Relaxed surfaces of AuCd (Pm-3m)

Miller indices refer to the conventional cell with roughly a = 3.3 Å. A slab's termination, or an adsorbate's site, needn't be the most stable one. Unless it was free, the lattice is the bulk crystal's, which may come from another functional.

A (110) slab (3 Au and 3 Cd atoms), relaxed in RPBE with the first 2 atoms held:
6
Lattice="3.4323 0 0 0 4.8539 0 0 0 19.2339" pbc="T T F"
Cd 1.716 0 9.617
Au 0 2.427 9.617
Cd 1.716 2.427 7.072
Au 0 0 7.204
Au 0 0 12.03
Cd 1.716 2.427 12.162

A (110) slab with O added as an adsorbate (6 Au, 6 Cd and 1 O atoms), relaxed in RPBE with the first 8 atoms held:
13
Lattice="3.4323 4.8539 0 -3.4323 4.8539 0 0 0 19.2339" pbc="T T F"
Cd -1.716 2.427 5.822
Cd 1.716 2.427 5.822
Au 0 0 5.954
Au 0 4.854 5.954
Au 0 2.427 8.367
Cd -1.716 4.854 8.367
Cd 1.716 4.854 8.367
Au 0 7.281 8.367
Au -0.001 5.364 10.649
Au 0.001 0.796 10.673
Cd -1.628 2.957 11.26
Cd 1.628 2.958 11.26
O 0 8.743 11.965

A (110) slab (6 Au and 6 Cd atoms), relaxed in RPBE with the first 8 atoms held:
12
Lattice="3.4323 4.8539 0 -3.4323 4.8539 0 0 0 19.2339" pbc="T T F"
Cd -1.716 2.427 5.822
Cd 1.716 2.427 5.822
Au 0 0 5.954
Au 0 4.854 5.954
Au 0 2.427 8.367
Cd -1.716 4.854 8.367
Cd 1.716 4.854 8.367
Au 0 7.281 8.367
Au -3.421 4.856 10.786
Au -0.011 4.856 10.786
Cd 1.717 2.438 10.895
Cd 1.716 7.274 10.895

A (110) slab with O2H added as an adsorbate (6 Au, 6 Cd, 1 H and 2 O atoms), relaxed in RPBE with the first 8 atoms held:
15
Lattice="3.4323 4.8539 0 -3.4323 4.8539 0 0 0 19.2339" pbc="T T F"
Cd -1.716 2.427 5.822
Cd 1.716 2.427 5.822
Au 0 0 5.954
Au 0 4.854 5.954
Au 0 2.427 8.367
Cd -1.716 4.854 8.367
Cd 1.716 4.854 8.367
Au 0 7.281 8.367
Au -0.118 5.3 10.708
Au -3.102 5.211 10.791
Cd -1.719 2.72 10.982
Cd 1.803 3.051 11.018
O -0.588 1.734 12.719
O 0.591 2.501 13.208
H 0.163 3.268 13.638

A (110) slab with O2H added as an adsorbate (6 Au, 6 Cd, 1 H and 2 O atoms), relaxed in RPBE with the first 8 atoms held:
15
Lattice="3.4323 4.8539 0 -3.4323 4.8539 0 0 0 19.2339" pbc="T T F"
Cd -1.716 2.427 5.822
Cd 1.716 2.427 5.822
Au 0 0 5.954
Au 0 4.854 5.954
Au 0 2.427 8.367
Cd -1.716 4.854 8.367
Cd 1.716 4.854 8.367
Au 0 7.281 8.367
Au -0.131 4.571 10.682
Au 0.295 9.089 10.757
Cd -1.655 7.006 11.142
Cd 1.785 6.581 11.247
O 0.055 2.281 12.674
O 0.189 1.486 13.93
H 0.105 2.211 14.577
